Relaxed structures: amorphous Si75Al19B6 oxynitride with 12% N

A learned potential made each cell by melting and quenching, and DFT then relaxed it at 0 K.

A cell of the glass, with its volume free (Al7B2N7O55Si26), relaxed in r2SCAN+rVV10:
97
Lattice="11.1835 0 0 0 11.1835 0 0 0 11.1835" pbc="T T T"
Si 4.397 5.464 0.247
Si 0.76 1.118 0.423
O 5.572 1.939 0.398
Al 1.756 4.16 0.424
O 1.63 2.447 0.548
O 7.966 2.391 0.527
N 5.94 5.002 0.61
O 10.365 1.405 0.701
O 3.611 4.072 0.658
Si 7.482 5.593 0.977
Si 9.192 7.929 0.962
N 0.086 4.668 1.119
O 3.522 6.531 1.083
N 7.544 7.315 1.139
Si 6.264 8.417 1.126
Al 5.2 3.369 1.331
O 1.213 11.1 1.406
O 6.707 9.897 1.541
Si 9.059 1.784 1.581
O 9.217 9.426 1.591
O 10.198 7.059 1.806
O 2.421 8.738 1.903
Si 3.461 7.6 2.264
O 8.389 0.564 2.363
O 7.979 4.958 2.36
O 5.183 7.95 2.354
Si 8.066 10.192 2.443
Si 2.076 10.253 2.439
O 9.399 2.862 2.731
Al 10.941 5.762 2.658
O 3.549 10.863 2.723
O 5.647 3.446 2.95
O 1.295 6.076 3.37
Si 8.759 4.139 3.518
N 3.624 6.967 3.825
O 1.234 10.158 3.815
O 3.053 4.198 3.927
Si 5.293 7.199 3.998
O 7.871 9.709 3.97
Si 4.164 0.209 4.134
O 3.939 1.795 4.093
O 6.065 5.818 4.138
N 9.92 5.155 4.167
Si 6.117 4.174 4.292
Si 2.552 5.709 4.262
O 5.684 10.94 4.259
O 7.637 3.739 4.627
O 5.857 8.352 4.885
Si 3.694 3.108 4.977
Si 6.611 9.833 5.059
Si 1.633 10.657 5.314
O 3.263 10.802 5.346
O 0.946 0.953 5.518
O 0.498 3.726 5.458
O 5.103 3.743 5.489
Si 10.544 4.945 5.723
O 2.552 5.725 5.885
Si 1.137 2.403 6.204
O 2.729 2.749 6.221
O 1.235 9.558 6.378
N 0.008 6.449 6.482
N 6.819 10.129 6.631
O 9.868 4.287 7.11
Si 1.522 5.963 7.078
B 10.549 7.301 7.534
O 0.412 2.336 7.681
O 9.231 7.146 7.882
Al 1.57 8.97 7.943
O 1.197 4.703 8.042
O 2.353 7.017 8.076
Si 6.383 9.658 8.099
Si 11.021 3.781 8.157
O 0.095 8.157 8.305
O 5.146 8.411 8.381
O 2.658 10.193 8.623
O 7.646 9.086 9.007
O 5.503 10.609 9.14
O 3.569 1.576 9.156
Si 8.453 7.689 9.206
O 7.266 6.59 9.446
Al 5.704 7.221 9.517
Si 2.634 0.347 9.627
O 6.77 1.666 9.681
O 10.536 3.864 9.711
Si 2.68 6.716 9.697
O 4.309 6.066 9.844
Al 4.147 9.438 9.758
Al 5.09 0.998 9.907
O 1.097 0.561 10.097
O 2.847 8.218 10.161
O 1.909 5.532 10.424
O 9.426 7.859 10.521
O 3.702 10.904 10.761
O 5.391 8.347 10.937
B 6.886 2.008 10.952
Si 10.176 4.571 11.106
O 8.686 5.099 11.123

A cell of the glass, with its volume free (Al7B2N7O55Si26), relaxed in r2SCAN+rVV10:
97
Lattice="10.8471 0 0 0 10.8471 0 0 0 10.8471" pbc="T T T"
O 1.506 1.371 0.13
N 4.584 9.886 0.242
O 7.126 6.016 0.35
O 1.513 6.887 0.262
O 1.506 9.575 0.343
O 2.708 3.932 0.434
O 10.051 10.833 0.58
O 4.099 1.829 0.846
Si 0.874 0.127 0.903
O 7.933 8.401 1.024
Si 1.452 8.181 1.256
Al 5.29 0.547 1.45
Si 7.045 7.177 1.472
Al 9.421 9.143 1.524
O 6.73 1.397 1.688
Si 3.389 3.122 1.695
Si 4.291 9.043 1.715
O 5.434 7.738 1.947
O 0.014 8.23 1.938
O 2.907 8.241 1.986
N 8.819 3.846 2.396
O 1.155 0.149 2.485
O 4.214 4.176 2.53
O 10.596 2.198 2.676
O 2.355 2.472 2.699
Al 7.544 2.453 2.795
B 10.108 3.491 2.827
N 4.628 10.291 2.791
N 7.199 6.443 2.972
O 8.941 9.848 3.002
Si 1.134 1.589 3.275
Si 7.805 4.846 3.362
O 0.156 4.316 3.513
O 6.607 3.789 3.564
O 2.175 6.02 3.569
Si 5.848 7.197 3.669
Al 3.657 5.119 3.871
O 8.275 1.701 4.209
O 5.975 8.64 4.347
Si 1.18 5.122 4.424
O 4.829 6.252 4.409
Si 5.138 10.067 4.394
Si 9.31 9.537 4.496
O 8.591 5.256 4.703
O 6.039 0.493 4.814
N 1.4 1.468 4.94
O 10.812 9.993 4.887
O 9.116 7.994 5.006
O 2.482 4.166 5.134
Si 7.553 0.817 5.287
O 8.299 10.256 5.534
O 0.289 5.735 5.628
O 4.063 9.947 5.591
Si 0.524 0.305 5.839
Si 9.6 5.231 5.904
Al 2.155 2.679 6.092
O 9.669 3.735 6.439
Si 8.583 7.805 6.509
O 10.157 1.093 6.62
O 7.015 8.171 6.731
O 7.428 1.434 6.791
O 3.835 1.768 6.869
O 8.914 6.268 6.947
Al 3.406 10.788 6.912
N 1.61 10.569 7
Si 10.267 2.555 7.331
O 5.124 3.981 7.406
O 1.038 2.83 7.477
O 9.464 8.572 7.648
O 5.147 6.636 7.72
Si 4.82 2.507 7.988
Si 6.021 8.001 7.976
Si 7.776 1.524 8.346
O 5.072 9.288 8.327
Si 5.559 5.219 8.371
B 1.518 10.699 8.378
O 9.106 2.485 8.54
O 7.126 5.132 8.742
O 0.743 7.442 8.659
O 6.13 1.883 8.776
Si 10.038 7.768 8.935
O 0.31 0.041 9.039
N 2.98 10.786 8.963
O 2.351 5.404 9.102
O 8.344 0.216 9.208
O 3.603 2.786 9.19
O 6.957 7.7 9.27
O 3.207 7.988 9.474
O 9.289 6.479 9.581
Si 1.974 6.933 9.569
Si 3.949 9.446 9.575
Si 7.693 6.307 9.716
O 4.777 4.984 9.792
Si 9.772 10.521 9.779
Si 3.3 4.351 9.871
O 9.788 8.916 10.072
Al 3.061 1.33 10.261

A cell of the glass, with its volume free (Al7B3N8O57Si27), relaxed in r2SCAN+rVV10:
102
Lattice="11.2147 0 0 0 11.2147 0 0 0 11.2147" pbc="T T T"
O 8.21 3.655 0.044
Al 1.736 5.462 0.596
N 10.772 2.131 0.984
O 0.268 4.522 1.017
N 6.881 5.923 1.047
O 1.401 9.527 1.106
O 5.94 2.597 1.173
Si 5.037 1.259 1.33
Si 7.51 2.933 1.333
O 8.156 1.44 1.495
O 3.542 1.93 1.511
O 2.871 4.612 1.807
O 1.974 6.901 1.772
Si 9.712 1.249 1.899
O 10.045 10.911 2.228
B 7.215 5.418 2.349
Si 1.583 8.437 2.27
Si 2.933 3.068 2.459
Al 11.151 3.332 2.481
N 7.735 4.07 2.598
O 5.353 0.521 2.766
O 0.155 8.605 3.003
N 1.471 2.581 3.145
Al 2.847 5.901 3.169
O 9.836 2.203 3.295
O 7.052 6.269 3.435
O 2.695 8.762 3.389
Si 10.828 10.089 3.395
O 3.956 3.443 3.723
O 5.213 9.249 3.744
O 10.476 4.51 3.798
Al 8.857 3.582 3.948
Si 5.837 10.721 3.922
O 0.818 11.088 3.888
N 4.306 6.707 3.98
O 7.457 10.748 3.957
O 1.408 5.54 4.053
Si 1.435 1.311 4.28
Si 3.973 8.357 4.318
B 0.155 5.356 4.525
Si 5.882 6.297 4.545
O 9.802 9.657 4.55
O 3.034 1.197 4.761
Si 3.735 2.63 5.098
Si 8.532 10.426 5.139
O 5.782 4.799 5.174
O 5.36 11.113 5.438
N 8.001 3.127 5.511
O 9.187 0.587 5.702
O 0.702 1.81 5.674
O 10.936 5.897 5.685
O 6.475 7.282 5.698
O 5.236 2.38 5.816
O 3.686 8.603 5.891
Si 6.482 3.665 6.025
O 2.791 3.379 6.183
O 7.794 9.515 6.235
Si 8.524 1.819 6.496
Si 5.617 0.869 6.67
O 9.037 7.276 6.659
Si 7.584 7.964 6.677
Si 1.439 2.699 6.802
O 7.146 1.158 7.044
Si 10.194 6.247 7.082
O 0.466 3.788 7.439
Si 3.337 8.764 7.479
O 6.318 3.894 7.575
O 2.421 10.081 7.632
O 9.499 2.286 7.696
O 9.435 4.936 7.702
O 4.826 0.693 8.017
O 2.56 7.437 8.032
O 1.884 1.792 8.095
Si 10.236 3.637 8.203
O 0.066 6.718 8.178
O 7.024 7.929 8.17
O 4.67 8.901 8.398
Al 1.932 0.099 8.692
O 4.184 3.438 9.135
Si 5.792 3.534 9.086
Si 1.39 7.008 9.079
Si 6.137 8.912 9.086
O 6.761 10.37 9.189
Al 5.904 0.608 9.536
O 6.529 2.201 9.572
Al 2.83 2.526 9.564
O 10.476 3.567 9.781
O 3.05 0.819 9.943
O 6.296 4.805 9.92
O 0.797 10.79 9.905
O 1.81 5.843 10.13
O 1.066 8.231 10.088
N 8.413 6.505 10.289
O 6.171 8.279 10.64
O 3.186 9.842 10.649
O 1.684 3.15 10.671
Si 1.537 9.618 10.713
B 3.757 11.085 10.688
Si 7.629 5.088 10.805
Si 0.123 3.219 11.102
N 5.024 0.269 11.187
Si 7.238 7.225 11.2

A cell of the glass, with its volume free (Al7B3N8O57Si27), relaxed in r2SCAN+rVV10:
102
Lattice="10.9991 0 0 0 10.9991 0 0 0 10.9991" pbc="T T T"
O 6.705 10.834 0.127
O 0.589 7.479 0.201
O 9.237 0.365 0.294
Si 10.861 0.28 0.583
O 8.411 3.985 0.592
O 4.377 7.159 0.59
N 2.261 3.372 0.794
Si 1.396 8.72 0.874
O 6.09 2.996 1.013
Si 8.001 10.553 1.065
O 0.283 9.857 1.15
O 9.052 6.422 1.253
O 8.421 9.022 1.28
O 0.231 1.398 1.622
Al 0.689 3.025 1.665
Si 9.156 4.866 1.706
O 10.644 4.348 1.812
Si 5.192 7.762 1.847
O 5.189 9.373 1.816
O 6.7 7.217 1.988
Si 8.271 7.585 2.049
O 4.566 1.21 2.053
Si 2.861 4.141 2.167
O 2.517 5.701 2.202
O 2.05 8.291 2.28
Si 5.335 2.574 2.367
O 7.907 0.292 2.499
Al 4.396 10.626 2.595
O 4.335 3.811 2.699
O 8.368 4.642 3.11
Si 2.768 7.054 3.058
O 1.732 3.366 3.188
O 4.355 7.306 3.165
O 8.949 7.611 3.521
O 6.261 2.382 3.679
O 3.458 10.484 3.976
Si 8.32 10.784 3.985
O 9.898 10.406 4.096
O 7.216 9.631 4.322
O 2.158 6.87 4.516
Si 8.124 4.958 4.669
O 6.909 6.036 4.736
Si 1.772 3.175 4.846
O 8.109 1.035 5.042
O 2.478 1.75 5.067
Si 6.967 2.235 5.117
Si 9.439 7.434 5.072
Si 2.789 0.165 5.264
O 2.724 4.403 5.327
O 10.823 8.258 5.275
O 7.824 3.559 5.439
N 9.512 5.716 5.414
Si 10.807 9.886 5.404
N 0.211 3.316 5.502
O 1.343 10.421 5.461
Si 2.406 5.945 5.827
Si 6.942 8.951 5.844
B 6.348 6.43 5.95
N 5.801 7.762 6.139
O 8.381 8.164 6.065
Si 10.761 4.844 6.195
O 5.934 1.819 6.292
O 3.941 0.085 6.441
O 0.944 5.864 6.542
O 9.942 10.398 6.655
O 3.477 6.51 6.8
N 6.769 10.343 6.81
O 6.476 5.486 6.938
Si 5.445 0.391 7.026
Al 10.705 2.321 6.972
Al 8.466 0.11 7.199
Al 4.554 7.678 7.508
O 0.923 1.277 7.593
O 9.214 1.724 7.674
O 10.499 4.115 7.726
O 3.753 9.033 8.291
Al 6.127 5.519 8.59
O 1.264 9.673 8.583
Si 1.343 0.293 8.767
N 5.339 0.705 8.766
O 8.148 0.023 8.981
N 5.158 6.881 9.043
O 1.746 3.593 9.139
O 2.87 0.615 9.201
B 4.06 1.271 9.28
Si 0.199 4.115 9.258
Si 2.51 8.815 9.258
Al 9.299 1.555 9.515
N 2.358 7.101 9.588
Si 6.769 0.575 9.681
O 6.638 4.393 9.711
O 4.084 2.508 9.835
O 0.289 5.609 9.853
O 0.226 0.58 9.988
O 10.275 2.994 9.953
O 7.553 2.052 10.06
Si 3.946 6.547 10.129
B 1.091 6.682 10.201
Si 2.928 3.587 10.276
O 3.776 4.948 10.349
O 2.484 9.386 10.846
Si 7.111 3.447 10.872
